Relaxed surfaces of ZnMoO4 (P2/c)

Miller indices refer to the conventional cell with roughly a = 4.7 Å, b = 5.7 Å, c = 4.9 Å, beta = 90.1°. A slab's termination, or an adsorbate's site, needn't be the most stable one. Unless it was free, the lattice is the bulk crystal's, which may come from another functional.

A (010) slab with CO added as an adsorbate (1 C, 8 Mo, 33 O and 8 Zn atoms), relaxed in r2SCAN with the first 30 atoms held:
50
Lattice="4.6662 4.8691 0 -4.6872 4.8691 0 0 0 24.6477" pbc="T T F"
O 1.204 2.763 6.021
O -1.22 4.54 6.021
O 3.457 4.54 6.021
O 1.194 7.632 6.021
Zn -0.003 1.217 6.616
Zn -0.013 6.086 6.616
Mo -2.346 3.652 7.047
Mo 2.33 3.652 7.047
O -1.308 2.188 7.614
O -3.385 5.115 7.614
O 1.292 5.115 7.614
O -1.318 7.057 7.614
O 1.308 2.7 8.792
O -1.323 4.604 8.792
O 3.353 4.604 8.792
O 1.297 7.569 8.792
Mo -2.351 6.086 9.309
Mo 2.325 6.086 9.309
Zn -0.008 3.652 9.973
Zn -0.018 8.521 9.973
O -1.152 1.985 10.378
O -3.54 5.319 10.378
O 1.136 5.319 10.378
O -1.163 6.854 10.378
O 1.142 2.884 11.77
O -1.157 4.42 11.77
O 3.519 4.42 11.77
O 1.131 7.753 11.77
Zn -0.003 1.217 12.175
Zn -0.013 6.086 12.175
Mo -2.345 3.65 12.838
Mo 2.326 3.651 12.84
O -1.32 2.167 13.347
O 1.299 5.138 13.338
O -3.362 5.14 13.361
O -1.33 7.031 13.36
O 1.292 2.682 14.533
O 3.34 4.616 14.536
O 1.279 7.573 14.51
O -1.295 4.613 14.577
Mo -2.34 6.086 15.098
Mo 2.302 6.093 15.076
Zn -0.017 8.539 15.514
Zn 0.012 3.621 15.637
O -1.264 2.076 16.139
O -3.485 5.216 16.133
O 1.156 5.278 16.117
O -1.24 7 16.138
C 0.698 3.073 17.785
O 0.993 2.78 18.828

A (010) slab with H2O added as an adsorbate (2 H, 8 Mo, 33 O and 8 Zn atoms), relaxed in r2SCAN with the first 30 atoms held:
51
Lattice="4.6662 4.8691 0 -4.6872 4.8691 0 0 0 24.6477" pbc="T T F"
O 1.204 2.763 6.021
O -1.22 4.54 6.021
O 3.457 4.54 6.021
O 1.194 7.632 6.021
Zn -0.003 1.217 6.616
Zn -0.013 6.086 6.616
Mo -2.346 3.652 7.047
Mo 2.33 3.652 7.047
O -1.308 2.188 7.614
O -3.385 5.115 7.614
O 1.292 5.115 7.614
O -1.318 7.057 7.614
O 1.308 2.7 8.792
O -1.323 4.604 8.792
O 3.353 4.604 8.792
O 1.297 7.569 8.792
Mo -2.351 6.086 9.309
Mo 2.325 6.086 9.309
Zn -0.008 3.652 9.973
Zn -0.018 8.521 9.973
O -1.152 1.985 10.378
O -3.54 5.319 10.378
O 1.136 5.319 10.378
O -1.163 6.854 10.378
O 1.142 2.884 11.77
O -1.157 4.42 11.77
O 3.519 4.42 11.77
O 1.131 7.753 11.77
Zn -0.003 1.217 12.175
Zn -0.013 6.086 12.175
Mo -2.347 3.651 12.838
Mo 2.32 3.655 12.842
O -1.318 2.172 13.345
O 1.301 5.142 13.335
O -3.357 5.142 13.365
O -1.324 7.032 13.363
O 1.3 2.693 14.524
O 3.345 4.623 14.534
O 1.289 7.586 14.511
O -1.282 4.629 14.595
Mo -2.318 6.106 15.09
Mo 2.311 6.103 15.077
Zn 0.007 8.571 15.502
Zn 0.03 3.637 15.687
O -1.257 2.077 16.141
O -3.482 5.252 16.14
O 1.167 5.294 16.12
O -1.242 7.04 16.146
H 0.662 2.011 17.516
O 0.791 2.97 17.574
H 1.748 3.098 17.594

A (010) slab (8 Mo, 32 O and 8 Zn atoms), relaxed in HSE06+D4 with the first 30 atoms held:
48
Lattice="4.6662 4.8691 0 -4.6872 4.8691 0 0 0 24.6477" pbc="T T F"
O 1.204 2.763 6.021
O -1.22 4.54 6.021
O 3.457 4.54 6.021
O 1.194 7.632 6.021
Zn -0.003 1.217 6.616
Zn -0.013 6.086 6.616
Mo -2.346 3.652 7.047
Mo 2.33 3.652 7.047
O -1.308 2.188 7.614
O -3.385 5.115 7.614
O 1.292 5.115 7.614
O -1.318 7.057 7.614
O 1.308 2.7 8.792
O -1.323 4.604 8.792
O 3.353 4.604 8.792
O 1.297 7.569 8.792
Mo -2.351 6.086 9.309
Mo 2.325 6.086 9.309
Zn -0.008 3.652 9.973
Zn -0.018 8.521 9.973
O -1.152 1.985 10.378
O -3.54 5.319 10.378
O 1.136 5.319 10.378
O -1.163 6.854 10.378
O 1.142 2.884 11.77
O -1.157 4.42 11.77
O 3.519 4.42 11.77
O 1.131 7.753 11.77
Zn -0.003 1.217 12.175
Zn -0.013 6.086 12.175
Mo -2.346 3.652 12.812
Mo 2.33 3.652 12.812
O -1.331 2.181 13.329
O -3.361 5.123 13.329
O 1.315 5.123 13.329
O -1.342 7.05 13.329
O 1.305 2.675 14.494
O -1.321 4.628 14.494
O 3.356 4.628 14.494
O 1.294 7.544 14.494
Mo -2.351 6.086 15.053
Mo 2.325 6.086 15.053
Zn -0.008 3.652 15.468
Zn -0.018 8.521 15.468
O -1.228 2.088 16.074
O -3.464 5.216 16.074
O 1.213 5.216 16.074
O -1.239 6.957 16.074

A (010) slab with CO added as an adsorbate (1 C, 8 Mo, 33 O and 8 Zn atoms), relaxed in HSE06+D4 with the first 30 atoms held:
50
Lattice="4.6662 4.8691 0 -4.6872 4.8691 0 0 0 24.6477" pbc="T T F"
O 1.204 2.763 6.021
O -1.22 4.54 6.021
O 3.457 4.54 6.021
O 1.194 7.632 6.021
Zn -0.003 1.217 6.616
Zn -0.013 6.086 6.616
Mo -2.346 3.652 7.047
Mo 2.33 3.652 7.047
O -1.308 2.188 7.614
O -3.385 5.115 7.614
O 1.292 5.115 7.614
O -1.318 7.057 7.614
O 1.308 2.7 8.792
O -1.323 4.604 8.792
O 3.353 4.604 8.792
O 1.297 7.569 8.792
Mo -2.351 6.086 9.309
Mo 2.325 6.086 9.309
Zn -0.008 3.652 9.973
Zn -0.018 8.521 9.973
O -1.152 1.985 10.378
O -3.54 5.319 10.378
O 1.136 5.319 10.378
O -1.163 6.854 10.378
O 1.142 2.884 11.77
O -1.157 4.42 11.77
O 3.519 4.42 11.77
O 1.131 7.753 11.77
Zn -0.003 1.217 12.175
Zn -0.013 6.086 12.175
Mo -2.343 3.652 12.813
Mo 2.33 3.653 12.811
O -1.328 2.178 13.313
O -3.362 5.127 13.331
O 1.316 5.124 13.32
O -1.352 7.044 13.331
O 1.288 2.682 14.526
O -1.319 4.627 14.491
O 3.359 4.605 14.472
O 1.313 7.551 14.495
Mo -2.364 6.086 15.048
Mo 2.341 6.078 15.029
Zn -0.02 8.506 15.451
Zn -0.027 3.672 15.555
O -1.193 2.013 16.062
O -3.453 5.193 16.081
O 1.248 5.239 16.08
O -1.237 6.942 16.076
C -0.724 4.212 17.77
O -1.033 4.488 18.809

A (010) slab with H2O added as an adsorbate (2 H, 8 Mo, 33 O and 8 Zn atoms), relaxed in HSE06+D4 with the first 30 atoms held:
51
Lattice="4.6662 4.8691 0 -4.6872 4.8691 0 0 0 24.6477" pbc="T T F"
O 1.204 2.763 6.021
O -1.22 4.54 6.021
O 3.457 4.54 6.021
O 1.194 7.632 6.021
Zn -0.003 1.217 6.616
Zn -0.013 6.086 6.616
Mo -2.346 3.652 7.047
Mo 2.33 3.652 7.047
O -1.308 2.188 7.614
O -3.385 5.115 7.614
O 1.292 5.115 7.614
O -1.318 7.057 7.614
O 1.308 2.7 8.792
O -1.323 4.604 8.792
O 3.353 4.604 8.792
O 1.297 7.569 8.792
Mo -2.351 6.086 9.309
Mo 2.325 6.086 9.309
Zn -0.008 3.652 9.973
Zn -0.018 8.521 9.973
O -1.152 1.985 10.378
O -3.54 5.319 10.378
O 1.136 5.319 10.378
O -1.163 6.854 10.378
O 1.142 2.884 11.77
O -1.157 4.42 11.77
O 3.519 4.42 11.77
O 1.131 7.753 11.77
Zn -0.003 1.217 12.175
Zn -0.013 6.086 12.175
Mo -2.346 3.65 12.811
Mo 2.322 3.654 12.815
O -1.333 2.183 13.319
O -3.349 5.127 13.339
O 1.311 5.128 13.309
O -1.338 7.042 13.333
O 1.304 2.682 14.483
O 3.332 4.622 14.493
O 1.291 7.576 14.473
O -1.297 4.633 14.551
Mo -2.323 6.104 15.045
Mo 2.301 6.095 15.028
Zn 0.008 8.577 15.438
Zn 0.02 3.632 15.616
O -1.272 2.047 16.082
O -3.47 5.267 16.091
O 1.177 5.298 16.068
O -1.257 7.015 16.09
H 0.632 2.019 17.472
O 0.746 2.977 17.529
H 1.694 3.125 17.589
